Relaxed structures: ZrGe2 on InAlP2(110)

The contact is strained to fit the semiconductor's face, in one or more orientations, and the learned potential PET-MAD chose the terminations. DFT then relaxed each cell, with the semiconductor's middle held.

A periodic cell with two interfaces (Al24Ge60In28P52Zr38), relaxed in r2SCAN:
202
Lattice="8.0236 0 0 0 11.384 0 0.195 2.7818 46.8922" pbc="T T T"
In 2.006 2.846 0
In 6.018 2.846 0
P 0 4.398 0
P 4.012 4.398 0
In 2.006 8.538 0
In 6.018 8.538 0
P 0 10.09 0
P 4.012 10.09 0
P 2.006 1.294 2.006
P 6.018 1.294 2.006
Al 4.012 5.692 2.006
Al 8.024 5.692 2.006
P 2.006 6.986 2.006
P 6.018 6.986 2.006
Al 4.012 11.384 2.006
Al 8.024 11.384 2.006
In 2.006 2.846 4.012
In 6.018 2.846 4.012
P 4.012 4.398 4.012
P 8.024 4.398 4.012
In 2.006 8.538 4.012
In 6.018 8.538 4.012
P 4.012 10.09 4.012
P 8.024 10.09 4.012
P 2.006 1.294 6.018
P 6.018 1.294 6.018
Al 4.012 5.692 6.018
Al 8.024 5.692 6.018
P 2.006 6.986 6.018
P 6.018 6.986 6.018
Al 4.012 11.384 6.018
Al 8.024 11.384 6.018
P 4.028 4.38 7.99
P 8.04 4.38 7.99
In 2.013 8.524 8.01
In 6.025 8.524 8.01
P 4.017 10.042 8.006
P 8.029 10.042 8.006
In 2.016 2.837 8.056
In 6.028 2.837 8.056
P 2.038 1.235 10.007
P 6.05 1.235 10.007
Al 0.079 5.667 9.964
Al 4.09 5.667 9.964
Al 4.046 11.316 9.999
Al 8.057 11.316 9.999
P 2.086 7.005 10.082
P 6.098 7.005 10.082
P 0.074 4.259 11.875
P 4.086 4.259 11.875
In 2.074 8.72 12.233
In 6.086 8.72 12.233
P 0.061 10.335 12.166
P 4.073 10.335 12.166
In 1.297 1.865 12.359
In 5.309 1.865 12.359
Zr 2.095 5.75 12.468
Zr 6.106 5.75 12.468
Zr 0.164 4.069 14.633
Zr 4.176 4.069 14.633
Zr 0.163 7.836 14.6
Zr 4.175 7.836 14.6
Zr 0.165 11.63 14.559
Zr 4.177 11.63 14.559
Ge 2.212 2.153 15.014
Ge 6.224 2.153 15.014
Ge 2.171 9.762 15.148
Ge 6.183 9.762 15.148
Ge 2.169 5.936 15.163
Ge 6.181 5.936 15.163
Ge 2.188 4.03 16.917
Ge 6.2 4.03 16.917
Ge 2.176 7.86 16.904
Ge 6.188 7.86 16.904
Ge 2.191 11.68 16.92
Ge 6.203 11.68 16.92
Zr 0.18 5.953 17.636
Zr 4.192 5.953 17.636
Zr 0.179 9.749 17.617
Zr 4.191 9.749 17.617
Zr 0.182 2.166 17.672
Zr 4.193 2.166 17.672
Ge 2.203 2.152 19.804
Ge 6.215 2.152 19.804
Ge 0.194 4.067 19.808
Ge 4.206 4.067 19.808
Ge 2.196 5.952 19.786
Ge 6.208 5.952 19.786
Ge 0.192 7.85 19.79
Ge 4.203 7.85 19.79
Ge 2.2 9.745 19.78
Ge 6.211 9.745 19.78
Ge 0.193 11.634 19.802
Ge 4.205 11.634 19.802
Zr 2.203 4.059 21.984
Zr 6.215 4.059 21.984
Zr 2.201 7.846 21.97
Zr 6.213 7.846 21.97
Zr 2.202 11.632 21.984
Zr 6.213 11.632 21.984
Ge 0.197 2.15 22.657
Ge 4.209 2.15 22.657
Ge 0.197 5.953 22.653
Ge 4.209 5.953 22.653
Ge 0.196 9.734 22.658
Ge 4.208 9.734 22.658
Ge 0.204 4.052 24.434
Ge 4.215 4.052 24.434
Ge 0.202 7.842 24.44
Ge 4.214 7.842 24.44
Ge 0.203 11.629 24.432
Ge 4.215 11.629 24.432
Zr 2.209 2.142 25.093
Zr 6.221 2.142 25.092
Zr 2.209 5.953 25.113
Zr 6.221 5.953 25.113
Zr 2.209 9.733 25.122
Zr 6.221 9.733 25.122
Ge 0.205 2.132 27.265
Ge 4.217 2.132 27.265
Ge 2.21 4.034 27.286
Ge 6.222 4.034 27.286
Ge 0.205 5.956 27.3
Ge 4.217 5.956 27.3
Ge 2.211 7.83 27.311
Ge 6.223 7.83 27.311
Ge 0.206 9.735 27.304
Ge 4.218 9.735 27.304
Ge 2.211 11.64 27.288
Ge 6.223 11.64 27.288
Zr 0.204 4.04 29.409
Zr 4.216 4.04 29.409
Zr 0.206 11.65 29.43
Zr 4.217 11.65 29.43
Zr 0.205 7.842 29.479
Zr 4.216 7.842 29.479
Ge 2.211 2.216 30.225
Ge 6.222 2.215 30.224
Ge 2.211 9.762 30.164
Ge 6.223 9.762 30.165
Ge 2.21 5.836 30.29
Ge 6.222 5.837 30.289
Ge 2.211 7.884 31.914
Ge 6.223 7.884 31.915
Ge 2.211 11.619 31.955
Ge 6.223 11.619 31.956
Zr 0.206 2.184 32.379
Zr 4.216 2.184 32.379
Zr 0.205 6.025 32.436
Zr 4.216 6.025 32.436
Ge 2.211 4.094 32.53
Ge 6.223 4.094 32.521
Zr 0.205 9.659 32.641
Zr 4.217 9.659 32.641
P 0.203 7.644 34.7
P 4.215 7.644 34.7
In 2.209 5.928 34.847
In 6.221 5.926 34.844
P 0.203 12.664 34.849
P 4.215 12.664 34.849
In 2.21 10.984 34.867
In 6.222 10.984 34.867
Al 0.2 2.767 36.721
Al 4.212 2.767 36.721
P 2.207 4.132 36.688
P 6.218 4.132 36.688
Al 0.201 8.453 36.975
Al 4.212 8.453 36.975
P 2.207 9.699 37.044
P 6.218 9.699 37.044
In 2.204 5.551 38.82
In 6.216 5.551 38.82
P 0.198 12.945 38.829
P 4.21 12.945 38.829
P 0.198 7.088 38.909
P 4.21 7.088 38.909
In 2.204 11.388 38.894
In 6.216 11.388 38.894
Al 0.195 2.782 40.875
Al 4.207 2.782 40.875
P 2.201 4.076 40.875
P 6.213 4.076 40.875
Al 0.195 8.474 40.875
Al 4.207 8.474 40.875
P 2.201 9.768 40.875
P 6.213 9.768 40.875
In 2.201 5.628 42.88
In 6.213 5.628 42.88
P 0.195 7.18 42.88
P 4.207 7.18 42.88
In 2.201 11.32 42.88
In 6.213 11.32 42.88
P 0.195 12.872 42.88
P 4.207 12.872 42.88
Al 0.195 2.782 44.886
Al 4.207 2.782 44.886
P 2.201 4.076 44.886
P 6.213 4.076 44.886
Al 0.195 8.474 44.886
Al 4.207 8.474 44.886
P 2.201 9.768 44.886
P 6.213 9.768 44.886

A periodic cell with two interfaces (Al24Ge60In24P51Zr37), relaxed in r2SCAN:
196
Lattice="8.0236 0 0 0 11.384 0 -0.0084 -4.2472 45.1657" pbc="T T T"
In 2.006 2.846 0
In 6.018 2.846 0
P 0 4.398 0
P 4.012 4.398 0
In 2.006 8.538 0
In 6.018 8.538 0
P 0 10.09 0
P 4.012 10.09 0
Al 0 0 2.006
Al 4.012 0 2.006
P 2.006 1.294 2.006
P 6.018 1.294 2.006
Al 0 5.692 2.006
Al 4.012 5.692 2.006
P 2.006 6.986 2.006
P 6.018 6.986 2.006
In 2.006 2.846 4.012
In 6.018 2.846 4.012
P 0 4.398 4.012
P 4.012 4.398 4.012
In 2.006 8.538 4.012
In 6.018 8.538 4.012
P 0 10.09 4.012
P 4.012 10.09 4.012
Al 0 0 6.018
Al 4.012 0 6.018
P 2.006 1.294 6.018
P 6.018 1.294 6.018
Al 0 5.692 6.018
Al 4.012 5.692 6.018
P 2.006 6.986 6.018
P 6.018 6.986 6.018
P -0.001 9.962 7.902
P 4.011 9.956 7.889
P 4.011 4.424 8.013
P -0.001 4.468 8.044
In 1.996 2.872 8.071
In 6.025 2.872 8.071
In 2.01 8.421 8.137
In 6.012 8.421 8.137
Al -0.001 0.057 9.733
Al 4.011 0.058 9.7
P 2.015 1.291 10.044
P 6.006 1.291 10.044
Al 4.011 5.541 10.107
Al -0.001 5.758 10.084
P 2.05 7.018 10.432
P 5.972 7.019 10.432
P -0.002 9.697 11.28
P 4.011 9.751 11.302
Ge -0.001 3.618 11.404
P 4.011 3.852 11.841
Zr 5.975 2.049 12.65
Zr 2.046 2.048 12.65
Zr 2.03 5.407 12.738
Zr 5.99 5.408 12.738
Zr 2.021 8.93 12.69
Zr 6 8.931 12.692
Ge -0.001 -0.065 12.99
Ge 4.011 -0.031 13.047
Ge -0.002 7.216 13.579
Ge 4.011 7.176 13.579
Ge -0.002 3.634 13.828
Ge 1.982 -0.166 14.805
Ge 6.038 -0.166 14.804
Ge 2.223 3.651 14.955
Ge 5.798 3.651 14.956
Ge 1.996 7.362 15.272
Ge 6.025 7.362 15.275
Zr -0.001 9.29 15.705
Zr 4.01 9.299 15.711
Zr 4.01 1.683 15.82
Zr -0.002 1.746 15.859
Zr -0.001 5.508 15.9
Zr 4.01 5.546 15.914
Ge -0.002 -0.181 17.94
Ge 4.011 -0.176 17.935
Ge 2.012 9.317 17.917
Ge 6.011 9.319 17.916
Ge 2.006 1.699 17.958
Ge 6.016 1.699 17.956
Ge -0.001 3.56 18.003
Ge 4.011 3.561 18.002
Ge 1.996 5.484 18.013
Ge 6.027 5.484 18.012
Ge -0.002 7.43 18.005
Ge 4.011 7.412 18.005
Zr 2.01 -0.206 20.121
Zr 6.01 -0.207 20.122
Zr 2.003 7.417 20.146
Zr 6.018 7.419 20.142
Zr 2.003 3.592 20.162
Zr 6.018 3.59 20.16
Ge 0.001 1.686 20.818
Ge 4.009 1.693 20.827
Ge 0 5.504 20.833
Ge 4.01 5.503 20.831
Ge 0.001 9.303 20.835
Ge 4.009 9.299 20.834
Ge 2.008 -2.094 22.631
Ge 6.021 -2.097 22.618
Ge 2.007 1.691 22.614
Ge 6.021 1.693 22.603
Ge 2.009 5.506 22.62
Ge 6.019 5.504 22.608
Zr -0.003 -0.205 23.284
Zr 4.023 -0.207 23.282
Zr 0 3.6 23.266
Zr 4.019 3.602 23.265
Zr -0.002 7.396 23.289
Zr 4.021 7.398 23.289
Ge 2.01 -0.197 25.442
Ge 6.02 -0.199 25.449
Ge 0.003 1.706 25.436
Ge 4.014 1.707 25.436
Ge 2.009 3.604 25.423
Ge 6.021 3.616 25.42
Ge -0.003 -2.103 25.481
Ge 4.02 -2.104 25.482
Ge 0.004 5.496 25.461
Ge 4.012 5.496 25.461
Ge 2.009 7.378 25.459
Ge 6.021 7.373 25.467
Zr 2.01 1.698 27.588
Zr 6.021 1.695 27.587
Zr 2.01 5.52 27.624
Zr 6.02 5.495 27.642
Zr 2.01 -2.104 27.663
Zr 6.023 -2.09 27.675
Ge 0.004 -0.179 28.277
Ge 4.015 -0.179 28.278
Ge -0.004 3.595 28.288
Ge 4.022 3.595 28.289
Ge 4.05 7.367 28.419
Ge 7.993 7.367 28.414
Ge 2.006 -0.143 30.013
Ge 6.017 -0.143 30.081
Ge 2.005 7.413 30.099
Ge 2.006 3.577 30.194
Ge 6.017 3.569 30.345
Zr 0.006 -2.004 30.622
Zr 4.006 -2.005 30.621
Zr 4.031 1.675 30.604
Zr 8.003 1.675 30.6
Ge 6.019 7.46 30.553
Zr -0.003 5.505 30.703
Zr 4.016 5.507 30.704
Zr 2.006 7.306 32.766
P 4.106 0.331 32.939
P 7.925 0.332 32.936
In 2.014 3.945 32.94
In 6.015 -1.523 32.967
In 2.003 -1.12 32.959
In 6.021 4.223 32.968
P 0.074 5.761 33.388
P 3.944 5.765 33.388
P 6.015 2.751 35.042
P 2.004 -2.88 35.135
P 6.016 -2.908 35.138
Al 4.034 1.397 35.056
Al 7.996 1.396 35.054
P 2.003 2.652 35.1
Al 4.039 7.174 35.267
Al 7.994 7.173 35.265
P 4.028 0.171 37.122
P 7.998 0.172 37.121
In 2.001 4.254 37.09
In 6.013 4.267 37.099
In 6.014 -1.395 37.151
In 2.001 -1.336 37.182
P 0.003 5.81 37.19
P 4 5.81 37.19
P 1.998 -2.953 39.148
P 6.009 -2.953 39.148
Al 4.003 1.445 39.148
Al 8.015 1.445 39.148
P 1.998 2.739 39.148
P 6.009 2.739 39.148
Al 4.003 7.137 39.148
Al 8.015 7.137 39.148
In 1.998 -1.401 41.154
In 6.009 -1.401 41.154
P -0.008 0.151 41.154
P 4.003 0.151 41.154
In 1.998 4.291 41.154
In 6.009 4.291 41.154
P -0.008 5.843 41.154
P 4.003 5.843 41.154
P 1.998 -2.953 43.16
P 6.009 -2.953 43.16
Al -0.008 1.445 43.16
Al 4.003 1.445 43.16
P 1.998 2.739 43.16
P 6.009 2.739 43.16
Al -0.008 7.137 43.16
Al 4.003 7.137 43.16

A periodic cell with two interfaces (Al24Ge36In23P52Zr25), relaxed in r2SCAN:
160
Lattice="8.0236 0 0 0 11.384 0 -0.9368 -4.5842 37.223" pbc="T T T"
In 2.006 2.846 0
In 6.018 2.846 0
P 0 4.398 0
P 4.012 4.398 0
In 2.006 8.538 0
In 6.018 8.538 0
P 0 10.09 0
P 4.012 10.09 0
Al 0 0 2.006
Al 4.012 0 2.006
P 2.006 1.294 2.006
P 6.018 1.294 2.006
Al 0 5.692 2.006
Al 4.012 5.692 2.006
P 2.006 6.986 2.006
P 6.018 6.986 2.006
In 2.006 2.846 4.012
In 6.018 2.846 4.012
P 0 4.398 4.012
P 4.012 4.398 4.012
In 2.006 8.538 4.012
In 6.018 8.538 4.012
P 0 10.09 4.012
P 4.012 10.09 4.012
Al 0 0 6.018
Al 4.012 0 6.018
P 2.006 1.294 6.018
P 6.018 1.294 6.018
Al 0 5.692 6.018
Al 4.012 5.692 6.018
P 2.006 6.986 6.018
P 6.018 6.986 6.018
P 0.057 4.216 7.798
In 5.923 2.975 7.88
In 6.011 8.56 8.048
P 0.035 10.068 8.005
In 2.061 2.726 8.136
P 3.931 4.478 8.093
In 2.062 8.535 8.082
P 4.015 10.152 8.15
P 5.992 1.332 9.737
Al 0.102 5.449 9.73
P 6.159 6.826 9.895
Al -0.045 0.038 9.961
P 1.935 6.942 10.103
Al 3.933 0.216 10.163
Al 4.055 5.696 10.23
P 1.886 1.433 10.328
In -0.197 7.816 11.54
In 6.432 2.607 11.797
P 0.409 4.468 11.847
P 7.62 -0.985 12.075
P 4.107 4.488 12.302
P 3.992 0.462 12.63
P 4.029 8.356 12.749
Zr 2.16 2.635 12.939
Zr 1.962 6.353 13.101
Zr 1.95 -1.223 13.268
Zr 6.658 4.526 13.922
Zr 6.591 0.634 14.022
Zr 6.643 8.455 14.058
Ge 4.538 6.478 14.298
Ge 4.497 -1.2 14.45
Ge 4.523 2.623 14.491
Ge 1.6 0.782 15.066
Ge 1.663 4.48 15.098
Ge 1.621 8.263 15.146
Ge -0.141 2.638 15.48
Ge -0.09 6.404 15.487
Ge -0.054 -1.158 15.624
Ge 4.934 4.51 16.236
Ge 4.947 0.732 16.275
Ge 4.958 8.271 16.296
Zr 2.796 -1.169 16.782
Zr 2.785 2.615 16.813
Zr 2.821 6.395 16.793
Zr -0.434 4.517 17.533
Zr -0.409 0.754 17.574
Zr -0.421 8.304 17.574
Ge 5.434 -1.183 18.085
Ge 5.426 2.634 18.082
Ge 5.447 6.432 18.092
Ge 2.494 0.72 18.829
Ge 2.542 4.515 18.819
Ge 2.512 8.323 18.809
Ge 0.797 -1.163 19.214
Ge 0.815 2.637 19.206
Ge 0.832 6.399 19.187
Ge 5.906 0.714 19.895
Ge 5.919 4.492 19.92
Ge 5.911 8.315 19.932
Zr 3.775 -1.154 20.471
Zr 3.758 2.593 20.475
Zr 3.764 6.432 20.453
Zr 0.51 0.765 21.242
Zr 0.525 4.515 21.244
Zr 0.498 8.305 21.195
Ge 6.354 2.614 21.743
Ge 6.388 -1.088 21.785
Ge 6.394 6.359 21.771
Ge 3.513 4.511 22.435
Ge 3.457 8.35 22.503
Ge 3.531 0.716 22.588
Ge 1.732 -1.151 22.776
Ge 1.799 6.445 22.841
Ge 1.757 2.652 22.948
Ge 6.794 8.276 23.453
Ge 6.902 4.314 23.577
Ge 6.823 0.807 23.721
Zr 4.721 6.409 24.015
Zr 4.83 -1.268 24.097
Zr 4.656 2.715 24.193
Zr 1.185 -2.982 24.694
Zr 1.403 0.704 24.794
Zr 1.504 4.583 24.84
P -0.526 6.439 25.228
P 7.336 -0.923 25.417
P 3.904 4.823 25.921
In 2.884 -1.27 26.346
Zr 6.471 4.383 26.291
P 0.794 2.684 26.781
P 4.985 -3.059 26.938
P 5.185 2.124 26.964
Al 7.164 0.807 27.077
Al 2.963 1.35 27.146
Al 3.277 6.651 27.345
P 1.359 -3.309 27.383
Al 7.149 7.276 27.372
In 5.047 3.804 29.1
In 1.03 3.913 29.114
P 7.023 5.52 29.082
In 5.101 -1.719 29.168
P 7.144 -0.199 29.226
P 3.128 -0.05 29.184
In 1.166 -1.648 29.311
P 3.092 5.389 29.321
P 1.069 -3.29 31.205
P 5.081 -3.29 31.205
Al 3.075 1.108 31.205
Al 7.087 1.108 31.205
P 1.069 2.402 31.205
P 5.081 2.402 31.205
Al 3.075 6.8 31.205
Al 7.087 6.8 31.205
In 1.069 -1.738 33.211
In 5.081 -1.738 33.211
P 3.075 -0.186 33.211
P 7.087 -0.186 33.211
In 1.069 3.954 33.211
In 5.081 3.954 33.211
P 3.075 5.506 33.211
P 7.087 5.506 33.211
P 1.069 -3.29 35.217
P 5.081 -3.29 35.217
Al 3.075 1.108 35.217
Al 7.087 1.108 35.217
P 1.069 2.402 35.217
P 5.081 2.402 35.217
Al 3.075 6.8 35.217
Al 7.087 6.8 35.217

A periodic cell with two interfaces (Al24Ge48In25P52Zr32), relaxed in r2SCAN:
181
Lattice="8.0236 5.692 0 -8.0236 5.692 0 4.6011 -1.387 40.8703" pbc="T T T"
In -2.006 2.846 0
In 2.006 2.846 0
P -4.012 4.398 0
P 0 4.398 0
P 4.012 4.398 0
In -2.006 8.538 0
In 2.006 8.538 0
P 0 10.09 0
P 2.006 1.294 2.006
Al -4.012 5.692 2.006
Al 0 5.692 2.006
Al 4.012 5.692 2.006
Al 8.024 5.692 2.006
P -2.006 6.986 2.006
P 2.006 6.986 2.006
P 6.018 6.986 2.006
In -2.006 2.846 4.012
In 2.006 2.846 4.012
P -4.012 4.398 4.012
P 0 4.398 4.012
P 4.012 4.398 4.012
In -2.006 8.538 4.012
In 2.006 8.538 4.012
P 0 10.09 4.012
P 2.006 1.294 6.018
Al -4.012 5.692 6.018
Al 0 5.692 6.018
Al 4.012 5.692 6.018
Al 8.024 5.692 6.018
P -2.006 6.986 6.018
P 2.006 6.986 6.018
P 6.018 6.986 6.018
In -2.034 2.864 8.036
In 1.987 2.861 8.034
P -4.033 4.403 7.993
P -0.015 4.402 7.982
P 3.988 4.402 8.021
In -2.026 8.575 7.987
P 0.016 10.054 8.006
In 2.022 8.502 8.074
Al 0.015 5.738 9.932
Al -4.081 5.754 9.939
Al 8.009 5.772 9.908
P -2.023 7.02 10.027
P 5.982 6.983 9.992
P 1.968 1.362 10.057
Al 4.035 5.609 10.079
P 2.048 6.988 10.189
P -0.056 4.245 11.762
P -4.032 4.379 11.828
In 6.17 3.056 12.1
P 3.891 4.37 12.147
P 7.96 4.852 12.069
In 1.74 8.775 12.262
In -2.094 2.209 12.386
In 1.552 2.179 12.504
Zr -1.942 5.785 12.482
Zr 1.73 5.809 12.786
Zr 4.163 2.189 14.258
Zr -3.754 3.865 14.344
Zr 4.494 5.87 14.325
Zr -0.275 3.956 14.498
Zr 7.782 5.962 14.484
Zr -0.256 7.713 14.523
Ge 2.422 7.603 15.054
Ge 2.404 0.145 15.172
Ge 2.396 4.165 15.171
Ge -2.256 5.894 15.309
Ge 5.879 3.946 15.462
Ge 5.862 7.803 15.611
Ge 8.19 3.993 16.375
Ge 0.156 2.107 16.456
Ge 0.063 5.872 16.453
Ge 3.207 2.089 16.814
Ge 3.291 5.894 16.883
Ge 3.219 9.695 16.883
Zr -2.073 4.005 17.619
Zr 5.99 5.881 17.638
Zr -2.089 7.792 17.583
Zr 1.388 4.018 17.938
Zr 1.389 7.779 17.919
Zr 1.372 0.196 17.96
Ge 4.088 3.993 18.626
Ge -3.951 5.903 18.598
Ge 4.096 7.795 18.634
Ge -0.672 2.112 19.047
Ge 7.35 3.977 19.018
Ge -0.699 5.912 19.015
Ge 1.649 2.112 19.937
Ge 1.638 5.905 19.937
Ge 1.647 9.677 19.935
Ge 4.881 2.108 20.288
Ge -3.143 4.005 20.298
Ge 4.885 5.893 20.294
Zr -0.45 4.01 21.075
Zr 7.587 5.894 21.077
Zr -0.447 7.796 21.072
Zr 3.015 0.211 21.331
Zr 3.017 4.015 21.343
Zr 3.023 7.786 21.345
Ge 5.714 4.017 22.086
Ge -2.319 5.912 22.069
Ge 5.715 7.787 22.09
Ge 0.939 2.121 22.481
Ge 8.966 4.005 22.478
Ge 0.918 5.899 22.485
Ge 3.276 2.133 23.344
Ge 3.292 9.678 23.341
Ge 3.248 5.891 23.382
Ge 6.517 2.101 23.763
Ge -1.514 3.973 23.778
Ge 6.529 5.903 23.769
Zr 1.194 4.003 24.531
Zr 9.241 5.925 24.489
Zr 1.209 7.8 24.502
Zr -3.412 5.919 24.733
Zr 4.653 4.03 24.799
Zr 4.655 7.749 24.794
Ge 7.373 4.028 25.503
Ge -0.703 5.899 25.477
Ge -0.643 2.145 25.566
Ge 2.59 9.766 25.917
Ge 2.562 2.105 25.991
Ge 2.516 5.873 26
Ge -3.01 3.99 26.667
Ge 4.946 2.129 26.757
Ge 4.77 5.871 27.027
Ge 0.128 7.714 27.141
Ge 8.221 5.871 27.154
Ge 0.141 4.048 27.354
Zr 2.824 7.872 27.809
Zr 2.852 3.955 28.022
Zr 6.385 4.005 28.115
Zr 2.857 0.316 28.19
Zr -1.846 5.897 28.174
Zr 6.364 7.714 28.165
P 9.062 4.045 28.661
P 4.533 9.406 29.044
P 0.894 2.414 29.05
P 4.59 2.299 29.251
In 0.497 7.295 29.883
P 2.605 5.526 30.517
P 6.489 5.743 30.484
Al 0.701 4.054 30.844
Al 4.626 4.223 30.813
P -1.29 5.453 30.848
P 2.618 0.1 30.912
Al 8.603 4.599 30.922
Al -3.477 4.496 31.221
In 2.59 7.061 32.727
In 6.596 7.064 32.747
In 6.66 1.437 32.819
P 8.631 3.048 32.792
In 2.648 1.553 32.92
P 0.575 2.951 32.919
P 4.677 3.041 32.871
P 4.592 8.603 32.937
P 2.595 -0.093 34.853
Al -3.423 4.305 34.853
Al 0.589 4.305 34.853
Al 4.601 4.305 34.853
Al 8.613 4.305 34.853
P -1.417 5.599 34.853
P 2.595 5.599 34.853
P 6.607 5.599 34.853
In 2.595 1.459 36.859
In 6.607 1.459 36.859
P 0.589 3.011 36.859
P 4.601 3.011 36.859
P 8.613 3.011 36.859
In 2.595 7.151 36.859
In 6.607 7.151 36.859
P 4.601 8.703 36.859
Al -3.423 4.305 38.864
Al 0.589 4.305 38.864
Al 4.601 4.305 38.864
Al 8.613 4.305 38.864
P -1.417 5.599 38.864
P 2.595 5.599 38.864
P 6.607 5.599 38.864
P 10.619 5.599 38.864
